Relaxed structures: Fm-3m Pt(111) on P3121 GeO2(10-11)

5 cells of Pt(111) on 1 of GeO2(10-11), with [1-21] along [1-210]; the film is strained by +2.2% and +1.8% in the plane and −2.5% along its normal. The learned potential PET-MAD placed the film on the substrate, for up to three pairs of terminations. DFT then relaxed up to 6 Å on each side of the interface, with the rest of the substrate held and the rest of the film rigid, and the same atoms of each slab alone.

The strained slab of Fm-3m Pt(111) alone (Pt30), relaxed in r2SCAN+rVV10:
30
Lattice="4.9275 0 0 -2.4637 7.081 0 0 0 25.6" pbc="T T F"
Pt 1.526 0.552 7.318
Pt 3.989 1.968 7.318
Pt 1.526 3.385 7.318
Pt -0.938 4.801 7.318
Pt 1.526 6.217 7.318
Pt -0.1 0.54 9.541
Pt 2.363 1.956 9.541
Pt -0.101 3.372 9.541
Pt 2.363 4.788 9.541
Pt -0.1 6.205 9.541
Pt 3.184 0.528 11.721
Pt 0.72 1.944 11.721
Pt 3.184 3.36 11.721
Pt 0.72 4.777 11.721
Pt -1.743 6.193 11.721
Pt 1.533 0.525 13.896
Pt 3.997 1.941 13.896
Pt 1.533 3.357 13.896
Pt -0.931 4.773 13.896
Pt 1.533 6.19 13.896
Pt -0.108 0.526 16.087
Pt 2.356 1.943 16.087
Pt -0.108 3.359 16.087
Pt 2.356 4.775 16.087
Pt -0.108 6.191 16.087
Pt 3.179 0.53 18.318
Pt 0.715 1.946 18.318
Pt 3.179 3.362 18.318
Pt 0.715 4.778 18.318
Pt -1.748 6.194 18.318
